Relaxed crystal structures

RbCu2I3 (Cmcm), relaxed in HSEsol:
{"group": "Cmcm", "cell": {"a": 10.858, "b": 13.552, "c": 5.452}, "sites": [["Rb", "4c", 0, 0.1972, 0.25], ["Cu", "8e", 0.3371, 0, 0], ["I", "4c", 0, 0.6101, 0.25], ["I", "8g", 0.213, 0.8726, 0.25]]}

Cs2TiS3 (Cmcm), relaxed in HSEsol:
{"group": "Cmcm", "cell": {"a": 12.465, "b": 8.946, "c": 6.482}, "sites": [["Cs", "8g", 0.1557, 0.1612, 0.25], ["Ti", "4c", 0, 0.5786, 0.25], ["S", "4c", 0, 0.8251, 0.25], ["S", "8e", 0.3724, 0, 0]]}

K2TiS3 (Cmcm), relaxed in HSEsol:
{"group": "Cmcm", "cell": {"a": 11.63, "b": 8.255, "c": 6.448}, "sites": [["K", "8g", 0.1596, 0.165, 0.25], ["Ti", "4c", 0, 0.5853, 0.25], ["S", "4c", 0, 0.8498, 0.25], ["S", "8e", 0.3624, 0, 0]]}

Cs2TiSe3 (Cmcm), relaxed in HSEsol:
{"group": "Cmcm", "cell": {"a": 12.854, "b": 9.316, "c": 6.784}, "sites": [["Cs", "8g", 0.1542, 0.1634, 0.25], ["Ti", "4c", 0, 0.5795, 0.25], ["Se", "4c", 0, 0.8296, 0.25], ["Se", "8e", 0.3689, 0, 0]]}

Rb2TiSe3 (Cmcm), relaxed in HSEsol:
{"group": "Cmcm", "cell": {"a": 12.391, "b": 8.956, "c": 6.765}, "sites": [["Rb", "8g", 0.1558, 0.1658, 0.25], ["Ti", "4c", 0, 0.583, 0.25], ["Se", "4c", 0, 0.8421, 0.25], ["Se", "8e", 0.3637, 0, 0]]}

K2TiSe3 (Cmcm), relaxed in HSEsol:
{"group": "Cmcm", "cell": {"a": 12.072, "b": 8.61, "c": 6.766}, "sites": [["K", "8g", 0.1593, 0.1682, 0.25], ["Ti", "4c", 0, 0.586, 0.25], ["Se", "4c", 0, 0.8541, 0.25], ["Se", "8e", 0.3598, 0, 0]]}

Cs2ZrTe3 (Cmcm), relaxed in HSEsol:
{"group": "Cmcm", "cell": {"a": 13.789, "b": 10.076, "c": 7.593}, "sites": [["Cs", "8g", 0.1536, 0.168, 0.25], ["Zr", "4c", 0, 0.5822, 0.25], ["Te", "4c", 0, 0.8477, 0.25], ["Te", "8e", 0.3585, 0, 0]]}

Cs2ZrSe3 (Cmcm), relaxed in HSEsol:
{"group": "Cmcm", "cell": {"a": 13.095, "b": 9.427, "c": 7.089}, "sites": [["Cs", "8g", 0.1555, 0.1627, 0.25], ["Zr", "4c", 0, 0.5824, 0.25], ["Se", "4c", 0, 0.8436, 0.25], ["Se", "8e", 0.3632, 0, 0]]}

Cs2TiTeSe2 (Cmcm), relaxed in HSEsol:
{"group": "Cmcm", "cell": {"a": 12.764, "b": 9.794, "c": 6.814}, "sites": [["Cs", "8g", 0.1607, 0.1758, 0.25], ["Ti", "4c", 0, 0.5709, 0.25], ["Te", "4c", 0, 0.8335, 0.25], ["Se", "8e", 0.3681, 0, 0]]}

Rb2TiTeSe2 (Cmcm), relaxed in HSEsol:
{"group": "Cmcm", "cell": {"a": 12.289, "b": 9.466, "c": 6.77}, "sites": [["Rb", "8g", 0.1618, 0.1786, 0.25], ["Ti", "4c", 0, 0.5738, 0.25], ["Te", "4c", 0, 0.8445, 0.25], ["Se", "8e", 0.3624, 0, 0]]}

K2TiTeS2 (Cmcm), relaxed in HSEsol:
{"group": "Cmcm", "cell": {"a": 11.51, "b": 9.077, "c": 6.448}, "sites": [["K", "8g", 0.1691, 0.1851, 0.25], ["Ti", "4c", 0, 0.5702, 0.25], ["Te", "4c", 0, 0.8523, 0.25], ["S", "8e", 0.3606, 0, 0]]}

Rb2TiTeS2 (Cmcm), relaxed in HSEsol:
{"group": "Cmcm", "cell": {"a": 11.916, "b": 9.355, "c": 6.486}, "sites": [["Rb", "8g", 0.1671, 0.1818, 0.25], ["Ti", "4c", 0, 0.5681, 0.25], ["Te", "4c", 0, 0.8434, 0.25], ["S", "8e", 0.366, 0, 0]]}

Rb2TiTeS2 (C2/m), relaxed in HSEsol:
{"group": "C2/m", "cell": {"a": 13.941, "b": 7.112, "c": 10.143, "beta": 125.24}, "sites": [["Rb", "4i", 0.7899, 0, 0.1618], ["Rb", "4i", 0.5707, 0, 0.3607], ["Ti", "4i", 0.1168, 0, 0.1725], ["Te", "4i", 0.1145, 0, 0.4214], ["S", "4i", 0.2914, 0, 0.2237], ["S", "4g", 0, 0.2395, 0]]}

Rb2TiTeS2 (C2/m), relaxed in HSEsol:
{"group": "C2/m", "cell": {"a": 8.654, "b": 12.69, "c": 7.014, "beta": 89.77}, "sites": [["Rb", "8j", 0.1555, 0.1546, 0.2193], ["Ti", "4i", 0.589, 0, 0.2144], ["S", "4i", 0.8402, 0, 0.1982], ["S", "4g", 0, 0.3706, 0], ["Te", "4h", 0, 0.3615, 0.5]]}
